Relaxed structures from a DFT study of Cl on O's site next to a vacancy of O in Al2O3 (R-3c)

They can include metastable forms, forms that only their symmetry keeps from distorting, and reference structures, such as a clean host or a free molecule. Many lattices were held, and may come from another functional. Learned potentials proposed many of the starting structures, and made any amorphous part.

A supercell with the defect (76 Al, 1 Cl and 112 O atoms, net moment 1 μB), relaxed in HSE06:
189
Lattice="4.7596 10.9917 -4.3321 7.1393 -9.6178 -4.3321 -11.8989 -1.374 -4.3321" pbc="T T T"
O 0.813 1.383 -11.717
Al -0.033 -0.018 -11.019
Al 2.355 1.321 -10.672
Al 0.017 -2.748 -10.587
Al -2.394 1.372 -10.573
O -3.103 -5.33 -9.762
O -0.914 -4.101 -9.751
O -3.108 -2.837 -9.754
O -0.923 4.114 -9.752
O 1.666 -2.862 -9.741
O -0.736 -1.276 -9.739
O 4.062 -1.296 -9.69
O -3.316 -0.001 -9.742
O 1.442 -0.022 -9.698
O 6.217 0.002 -9.744
O -0.78 1.245 -9.686
O 4.025 1.27 -9.744
O -3.117 2.865 -9.743
O 1.672 2.864 -9.745
O -3.109 5.387 -9.745
Al -4.743 -5.514 -8.908
Al 0.023 -5.464 -8.901
Al -2.384 -1.368 -8.901
Al 2.388 -1.373 -8.894
Al 7.133 -1.371 -8.898
Al -4.759 2.748 -8.904
Al 0.012 2.734 -8.921
Al 4.746 2.742 -8.912
Al -2.361 6.858 -8.902
Al -2.382 -4.114 -8.426
Al 2.398 -4.118 -8.413
Al -4.763 -0.001 -8.424
Al 0.005 -0.005 -8.406
Al 4.753 0.001 -8.416
Al 9.508 0.007 -8.425
Al -2.37 4.114 -8.419
Al 2.379 4.114 -8.428
Al -4.799 -8.318 -8.342
Al -4.665 8.204 -8.25
O -6.454 -8.361 -7.569
O -1.657 -8.288 -7.636
O -4.033 -6.749 -7.58
O 0.742 -6.746 -7.575
O -6.218 -5.502 -7.58
O -1.453 -5.483 -7.583
O 3.307 -5.494 -7.572
O -4.035 -4.228 -7.584
O 0.737 -4.227 -7.579
O 5.497 -4.23 -7.581
O -6.425 -2.636 -7.577
O -1.657 -2.637 -7.579
O 3.109 -2.641 -7.563
O 7.873 -2.624 -7.587
O -3.846 -1.375 -7.58
O 0.921 -1.382 -7.561
O 5.687 -1.371 -7.568
O 10.451 -1.355 -7.595
O -6.413 -0.114 -7.584
O -1.654 -0.125 -7.571
O 3.108 -0.118 -7.568
O 7.863 -0.11 -7.583
O -4.028 1.485 -7.586
O 0.729 1.485 -7.573
O 5.485 1.486 -7.579
O 10.223 1.48 -7.571
O -1.455 2.749 -7.575
O 8.039 2.746 -7.58
O -6.196 2.763 -7.6
O 3.305 2.752 -7.577
O -4.018 4.005 -7.575
O 0.731 4.007 -7.587
O 5.483 4.014 -7.584
O -6.393 5.614 -7.584
O -1.634 5.598 -7.584
O 3.108 5.611 -7.589
O 0.923 6.87 -7.586
O -6.399 8.12 -7.562
O -1.646 8.116 -7.57
O -3.801 6.813 -7.549
O -3.995 9.635 -7.427
Al -7.119 1.4 -6.767
Al -2.379 1.369 -6.752
Al 2.384 1.374 -6.752
Al -7.149 -6.868 -6.733
Al -2.387 -6.85 -6.719
Al 2.382 -6.864 -6.731
Al -4.774 -2.745 -6.744
Al -0.005 -2.749 -6.739
Al 4.765 -2.75 -6.739
Al 9.521 -2.697 -6.743
Al 7.129 1.371 -6.736
Al -4.751 5.469 -6.715
Al 0.01 5.49 -6.746
Al 4.758 5.499 -6.75
Al -2.37 9.613 -6.708
Al 2.359 -9.607 -6.261
Al -4.763 -5.497 -6.264
Al -0.002 -5.494 -6.258
Al 4.755 -5.498 -6.257
Al -2.391 -1.377 -6.262
Al 2.383 -1.38 -6.256
Al 7.135 -1.372 -6.254
Al 4.758 2.749 -6.262
Al -4.745 2.75 -6.258
Al -0.004 2.75 -6.27
Al -9.464 2.87 -6.342
Al 2.386 6.864 -6.263
Al -7.163 -1.343 -6.234
Al -2.36 6.859 -6.234
Al 7.138 6.86 -6.25
O 6.291 -8.138 -5.456
O -7.761 2.71 -5.461
O 4.003 -9.742 -5.42
O 1.642 -8.127 -5.415
O -0.921 -6.862 -5.418
O 3.814 -6.861 -5.409
O -3.113 -5.6 -5.417
O 1.642 -5.6 -5.411
O 6.412 -5.603 -5.42
O -5.489 -4.012 -5.419
O -0.731 -4.006 -5.415
O 4.035 -4.013 -5.416
O 6.222 -2.753 -5.412
O -8.066 -2.746 -5.396
O -3.313 -2.744 -5.415
O 1.457 -2.745 -5.401
O -5.506 -1.484 -5.414
O -0.735 -1.491 -5.422
O 4.031 -1.49 -5.407
O -3.118 0.114 -5.427
O 1.651 0.113 -5.412
O 6.406 0.111 -5.413
O -7.86 0.208 -5.443
O -5.646 1.377 -5.418
O -0.928 1.373 -5.425
O 3.835 1.363 -5.428
O -3.1 2.64 -5.415
O 1.647 2.633 -5.431
O 6.405 2.637 -5.415
O -5.461 4.243 -5.408
O -0.719 4.235 -5.418
O 4.039 4.255 -5.438
O -3.285 5.489 -5.399
O 1.466 5.496 -5.428
O 6.221 5.503 -5.416
O -0.713 6.754 -5.411
O 4.043 6.777 -5.425
O 1.64 8.347 -5.422
O 6.425 8.391 -5.422
O 3.807 9.623 -5.437
Cl -10.277 -1.227 -5.308
Al -9.58 0.899 -4.919
Al 4.704 -8.246 -4.561
Al -2.388 -4.121 -4.577
Al 2.382 -4.129 -4.578
Al -4.755 -0.008 -4.579
Al -0.001 0 -4.63
Al 4.76 -0.001 -4.57
Al -2.364 4.124 -4.566
Al 2.389 4.117 -4.615
Al 4.77 8.267 -4.578
Al 2.362 -6.866 -4.088
Al -4.772 -2.757 -4.097
Al 4.784 -2.756 -4.104
Al -0.009 -2.749 -4.097
Al -7.08 1.39 -4.103
Al -2.403 1.397 -4.114
Al 2.373 1.389 -4.109
Al 0.007 5.504 -4.098
Al 4.775 5.515 -4.107
O 3.165 2.883 -3.352
O -1.662 -2.861 -3.256
O 3.127 -2.889 -3.265
O -4.058 -1.269 -3.258
O 0.707 -1.243 -3.253
O -1.536 -0.029 -3.311
O 0.689 1.298 -3.253
O -1.652 2.869 -3.254
O 0.936 4.14 -3.264
O 3.119 5.433 -3.279
O 3.098 -5.385 -3.244
O 0.924 -4.11 -3.244
O -6.217 0.004 -3.249
O 3.285 -0.003 -3.244
O -4.034 1.265 -3.247
Al 2.408 -1.454 -2.478
Al -2.447 -1.416 -2.413
Al -0.003 2.799 -2.364
Al -0.254 0.034 -2.055
